Relaxed surfaces of Mn2B (P4/nmm)

Miller indices refer to the conventional cell with roughly a = 2.9 Å, c = 7.2 Å. A slab's termination, or an adsorbate's site, needn't be the most stable one. Unless it was free, the lattice is the bulk crystal's, which may come from another functional.

A (001) slab (4 B and 8 Mn atoms, net moment 1.1 μB), relaxed in r2SCAN:
12
Lattice="2.9572 0 0 0 2.9572 0 0 0 27.6093" pbc="T T F"
B 2.218 2.218 7.138
Mn 0.739 0.739 7.327
Mn 2.218 2.218 9.248
Mn 0.739 0.739 10.696
B 0.739 0.739 12.731
Mn 2.218 2.218 12.803
Mn 0.739 0.739 14.806
B 2.218 2.218 14.879
Mn 2.218 2.218 16.914
Mn 0.739 0.739 18.362
Mn 2.218 2.218 20.282
B 0.739 0.739 20.471

A (001) slab with H added as an adsorbate (20 B, 1 H and 40 Mn atoms, net moment 5 μB), relaxed in r2SCAN with the first 30 atoms held:
61
Lattice="2.9572 5.9144 0 -5.9144 2.9572 0 0 0 27.6093" pbc="T T F"
B -3.697 2.218 5.888
B -0.739 2.218 5.888
B -3.697 5.175 5.888
B -0.739 5.175 5.888
B 2.218 5.175 5.888
Mn -5.175 3.697 6.077
Mn -2.218 3.697 6.077
Mn 0.739 3.697 6.077
Mn -2.218 6.654 6.077
Mn 0.739 6.654 6.077
Mn -3.697 2.218 7.998
Mn -0.739 2.218 7.998
Mn -3.697 5.175 7.998
Mn -0.739 5.175 7.998
Mn 2.218 5.175 7.998
Mn -5.175 3.697 9.446
Mn -2.218 3.697 9.446
Mn 0.739 3.697 9.446
Mn -2.218 6.654 9.446
Mn 0.739 6.654 9.446
B -5.175 3.697 11.481
B -2.218 3.697 11.481
B 0.739 3.697 11.481
B -2.218 6.654 11.481
B 0.739 6.654 11.481
Mn -3.697 2.218 11.553
Mn -0.739 2.218 11.553
Mn -3.697 5.175 11.553
Mn -0.739 5.175 11.553
Mn 2.218 5.175 11.553
B -3.697 2.219 13.628
B -0.739 2.218 13.627
Mn -5.175 3.698 13.563
Mn -2.216 3.696 13.563
Mn 0.742 3.696 13.566
B -3.695 5.174 13.629
B -0.738 5.174 13.623
B 2.219 5.175 13.628
Mn -2.217 6.653 13.567
Mn 0.739 6.654 13.568
Mn -3.699 2.237 15.659
Mn -0.733 2.218 15.658
Mn -3.698 5.176 15.662
Mn -0.736 5.18 15.65
Mn 2.228 5.186 15.659
Mn 0.742 6.66 17.049
Mn -5.173 3.715 17.135
Mn -2.212 3.704 17.066
Mn 0.74 3.689 17.058
Mn -2.214 6.664 17.057
Mn -3.688 2.199 18.936
Mn 2.226 5.168 18.911
Mn -0.738 2.253 19.007
Mn -3.696 5.212 19.007
Mn -0.742 5.201 18.951
B 0.738 3.784 19.149
B 0.752 6.655 19.15
B -2.22 3.72 19.155
B -2.212 6.676 19.169
B -5.174 3.666 19.295
H 0.751 1.604 20.199

A (001) slab with H added as an adsorbate (20 B, 1 H and 40 Mn atoms, net moment 5.3 μB), relaxed in r2SCAN with the first 30 atoms held:
61
Lattice="2.9572 5.9144 0 -5.9144 2.9572 0 0 0 27.6093" pbc="T T F"
B -3.697 2.218 5.888
B -0.739 2.218 5.888
B -3.697 5.175 5.888
B -0.739 5.175 5.888
B 2.218 5.175 5.888
Mn -5.175 3.697 6.077
Mn -2.218 3.697 6.077
Mn 0.739 3.697 6.077
Mn -2.218 6.654 6.077
Mn 0.739 6.654 6.077
Mn -3.697 2.218 7.998
Mn -0.739 2.218 7.998
Mn -3.697 5.175 7.998
Mn -0.739 5.175 7.998
Mn 2.218 5.175 7.998
Mn -5.175 3.697 9.446
Mn -2.218 3.697 9.446
Mn 0.739 3.697 9.446
Mn -2.218 6.654 9.446
Mn 0.739 6.654 9.446
B -5.175 3.697 11.481
B -2.218 3.697 11.481
B 0.739 3.697 11.481
B -2.218 6.654 11.481
B 0.739 6.654 11.481
Mn -3.697 2.218 11.553
Mn -0.739 2.218 11.553
Mn -3.697 5.175 11.553
Mn -0.739 5.175 11.553
Mn 2.218 5.175 11.553
B -3.699 2.219 13.632
B -0.737 2.217 13.632
Mn -5.175 3.697 13.553
Mn -2.216 3.695 13.567
Mn 0.741 3.698 13.567
B -3.698 5.173 13.632
B -0.739 5.175 13.622
B 2.219 5.177 13.632
Mn -2.219 6.652 13.567
Mn 0.738 6.655 13.567
Mn -0.739 5.175 15.647
Mn -3.704 2.232 15.665
Mn -0.732 2.204 15.665
Mn -3.71 5.168 15.665
Mn 2.232 5.182 15.665
Mn -2.214 3.702 17.046
Mn 0.734 3.7 17.046
Mn 0.736 6.649 17.046
Mn -2.213 6.65 17.046
Mn -5.175 3.697 17.215
Mn -3.663 2.192 18.965
Mn -0.773 2.244 18.965
Mn 2.192 5.142 18.965
Mn -3.67 5.209 18.965
Mn -0.739 5.175 18.951
B -2.214 3.713 19.142
B 0.723 3.701 19.142
B -2.202 6.649 19.142
B 0.735 6.638 19.142
B -5.175 3.697 19.357
H -5.175 3.697 20.574

A (001) slab with Cl added as an adsorbate (20 B, 1 Cl and 40 Mn atoms, net moment 4.9 μB), relaxed in r2SCAN with the first 30 atoms held:
61
Lattice="2.9572 5.9144 0 -5.9144 2.9572 0 0 0 27.6093" pbc="T T F"
B -3.697 2.218 5.888
B -0.739 2.218 5.888
B -3.697 5.175 5.888
B -0.739 5.175 5.888
B 2.218 5.175 5.888
Mn -5.175 3.697 6.077
Mn -2.218 3.697 6.077
Mn 0.739 3.697 6.077
Mn -2.218 6.654 6.077
Mn 0.739 6.654 6.077
Mn -3.697 2.218 7.998
Mn -0.739 2.218 7.998
Mn -3.697 5.175 7.998
Mn -0.739 5.175 7.998
Mn 2.218 5.175 7.998
Mn -5.175 3.697 9.446
Mn -2.218 3.697 9.446
Mn 0.739 3.697 9.446
Mn -2.218 6.654 9.446
Mn 0.739 6.654 9.446
B -5.175 3.697 11.481
B -2.218 3.697 11.481
B 0.739 3.697 11.481
B -2.218 6.654 11.481
B 0.739 6.654 11.481
Mn -3.697 2.218 11.553
Mn -0.739 2.218 11.553
Mn -3.697 5.175 11.553
Mn -0.739 5.175 11.553
Mn 2.218 5.175 11.553
Mn -5.175 3.697 13.529
B -3.704 2.22 13.631
B -0.732 2.216 13.631
Mn -2.212 3.688 13.572
Mn 0.747 3.703 13.572
B -3.699 5.168 13.631
B -0.739 5.175 13.623
B 2.22 5.182 13.631
Mn -2.226 6.647 13.572
Mn 0.733 6.662 13.572
Mn -0.739 5.175 15.648
Mn -0.704 2.182 15.666
Mn -3.732 2.253 15.666
Mn -3.732 5.14 15.666
Mn 2.253 5.21 15.666
Mn -2.219 3.688 17.028
Mn 0.748 3.696 17.028
Mn -2.227 6.654 17.028
Mn 0.74 6.663 17.028
Mn -5.175 3.697 17.356
Mn -3.641 2.17 18.949
Mn -0.795 2.265 18.949
Mn 2.17 5.119 18.949
Mn -3.649 5.231 18.949
Mn -0.739 5.175 18.897
B -2.224 3.723 19.131
B 0.712 3.69 19.131
B 0.746 6.627 19.131
B -2.191 6.66 19.131
B -5.175 3.697 19.521
Cl -5.175 3.697 21.318

A (001) slab with Cl added as an adsorbate (20 B, 1 Cl and 40 Mn atoms, net moment 4.5 μB), relaxed in r2SCAN with the first 30 atoms held:
61
Lattice="2.9572 5.9144 0 -5.9144 2.9572 0 0 0 27.6093" pbc="T T F"
B -3.697 2.218 5.888
B -0.739 2.218 5.888
B -3.697 5.175 5.888
B -0.739 5.175 5.888
B 2.218 5.175 5.888
Mn -5.175 3.697 6.077
Mn -2.218 3.697 6.077
Mn 0.739 3.697 6.077
Mn -2.218 6.654 6.077
Mn 0.739 6.654 6.077
Mn -3.697 2.218 7.998
Mn -0.739 2.218 7.998
Mn -3.697 5.175 7.998
Mn -0.739 5.175 7.998
Mn 2.218 5.175 7.998
Mn -5.175 3.697 9.446
Mn -2.218 3.697 9.446
Mn 0.739 3.697 9.446
Mn -2.218 6.654 9.446
Mn 0.739 6.654 9.446
B -5.175 3.697 11.481
B -2.218 3.697 11.481
B 0.739 3.697 11.481
B -2.218 6.654 11.481
B 0.739 6.654 11.481
Mn -3.697 2.218 11.553
Mn -0.739 2.218 11.553
Mn -3.697 5.175 11.553
Mn -0.739 5.175 11.553
Mn 2.218 5.175 11.553
Mn 0.744 6.654 13.539
B -3.688 2.216 13.631
B -0.738 2.213 13.629
Mn -5.168 3.69 13.574
Mn -2.209 3.701 13.576
Mn 0.737 3.692 13.569
B -3.694 5.175 13.623
B -0.734 5.18 13.632
B 2.215 5.176 13.632
Mn -2.218 6.659 13.574
Mn -3.684 5.176 15.647
Mn -3.663 2.192 15.664
Mn -0.753 2.196 15.662
Mn -0.698 5.2 15.665
Mn 2.202 5.195 15.666
Mn -5.174 3.693 17.024
Mn -2.202 3.696 17.022
Mn 0.749 3.689 17.041
Mn -2.195 6.66 17.037
Mn 0.768 6.655 17.286
Mn -3.731 2.24 18.884
Mn -0.781 5.148 18.887
Mn -3.676 5.188 18.898
Mn -0.699 2.261 19.016
Mn 2.274 5.139 18.998
B -5.107 3.718 19.103
B -2.241 3.698 19.127
B 0.753 3.717 19.129
B -2.188 6.634 19.151
B 0.653 6.652 19.482
Cl 1.312 6.653 21.188

A (001) slab with Cl added as an adsorbate (20 B, 1 Cl and 40 Mn atoms, net moment 5.5 μB), relaxed in r2SCAN with the first 30 atoms held:
61
Lattice="2.9572 5.9144 0 -5.9144 2.9572 0 0 0 27.6093" pbc="T T F"
B -3.697 2.218 5.888
B -0.739 2.218 5.888
B -3.697 5.175 5.888
B -0.739 5.175 5.888
B 2.218 5.175 5.888
Mn -5.175 3.697 6.077
Mn -2.218 3.697 6.077
Mn 0.739 3.697 6.077
Mn -2.218 6.654 6.077
Mn 0.739 6.654 6.077
Mn -3.697 2.218 7.998
Mn -0.739 2.218 7.998
Mn -3.697 5.175 7.998
Mn -0.739 5.175 7.998
Mn 2.218 5.175 7.998
Mn -5.175 3.697 9.446
Mn -2.218 3.697 9.446
Mn 0.739 3.697 9.446
Mn -2.218 6.654 9.446
Mn 0.739 6.654 9.446
B -5.175 3.697 11.481
B -2.218 3.697 11.481
B 0.739 3.697 11.481
B -2.218 6.654 11.481
B 0.739 6.654 11.481
Mn -3.697 2.218 11.553
Mn -0.739 2.218 11.553
Mn -3.697 5.175 11.553
Mn -0.739 5.175 11.553
Mn 2.218 5.175 11.553
B -3.698 2.218 13.632
B -0.739 2.219 13.632
Mn -5.176 3.698 13.558
Mn -2.219 3.696 13.558
Mn 0.741 3.697 13.558
B -3.697 5.175 13.621
B -0.74 5.174 13.632
B 2.219 5.175 13.632
Mn -2.217 6.652 13.558
Mn 0.739 6.654 13.566
Mn -3.708 2.213 15.668
Mn -0.744 2.229 15.668
Mn -3.697 5.175 15.658
Mn -0.734 5.164 15.668
Mn 2.229 5.18 15.668
Mn -5.158 3.722 17.139
Mn -2.243 3.714 17.139
Mn 0.764 3.679 17.139
Mn -2.235 6.629 17.139
Mn 0.739 6.654 17.111
Mn -3.707 2.198 19.076
Mn -0.759 2.229 19.076
Mn -0.72 5.165 19.076
Mn 2.229 5.195 19.076
B -5.175 3.704 19.232
B -2.225 3.696 19.232
B 0.747 3.697 19.232
B -2.218 6.646 19.232
B 0.739 6.654 19.206
Mn -3.697 5.175 19.545
Cl -3.697 5.175 21.721

A (001) slab (20 B and 40 Mn atoms, net moment 5.1 μB), relaxed in r2SCAN with the first 30 atoms held:
60
Lattice="2.9572 5.9144 0 -5.9144 2.9572 0 0 0 27.6093" pbc="T T F"
B -3.697 2.218 5.888
B -0.739 2.218 5.888
B -3.697 5.175 5.888
B -0.739 5.175 5.888
B 2.218 5.175 5.888
Mn -5.175 3.697 6.077
Mn -2.218 3.697 6.077
Mn 0.739 3.697 6.077
Mn -2.218 6.654 6.077
Mn 0.739 6.654 6.077
Mn -3.697 2.218 7.998
Mn -0.739 2.218 7.998
Mn -3.697 5.175 7.998
Mn -0.739 5.175 7.998
Mn 2.218 5.175 7.998
Mn -5.175 3.697 9.446
Mn -2.218 3.697 9.446
Mn 0.739 3.697 9.446
Mn -2.218 6.654 9.446
Mn 0.739 6.654 9.446
B -5.175 3.697 11.481
B -2.218 3.697 11.481
B 0.739 3.697 11.481
B -2.218 6.654 11.481
B 0.739 6.654 11.481
Mn -3.697 2.218 11.553
Mn -0.739 2.218 11.553
Mn -3.697 5.175 11.553
Mn -0.739 5.175 11.553
Mn 2.218 5.175 11.553
B -3.697 2.218 13.629
B -0.74 2.218 13.629
Mn -5.176 3.696 13.561
Mn -2.218 3.697 13.561
Mn 0.738 3.696 13.561
B -3.697 5.175 13.629
B -0.74 5.175 13.629
B 2.217 5.175 13.629
Mn -2.219 6.654 13.561
Mn 0.739 6.654 13.56
Mn -3.696 2.217 15.664
Mn -0.74 2.218 15.664
Mn -3.696 5.175 15.663
Mn -0.738 5.176 15.664
Mn 2.218 5.176 15.664
Mn -5.175 3.697 17.109
Mn -2.218 3.697 17.109
Mn 0.74 3.697 17.108
Mn -2.217 6.653 17.109
Mn 0.739 6.654 17.109
Mn -3.697 2.217 19.023
Mn -0.74 2.218 19.023
Mn -3.697 5.175 19.025
Mn -0.739 5.176 19.023
Mn 2.217 5.176 19.023
B -5.176 3.697 19.219
B -2.218 3.696 19.219
B 0.739 3.698 19.218
B -2.218 6.654 19.219
B 0.739 6.654 19.219
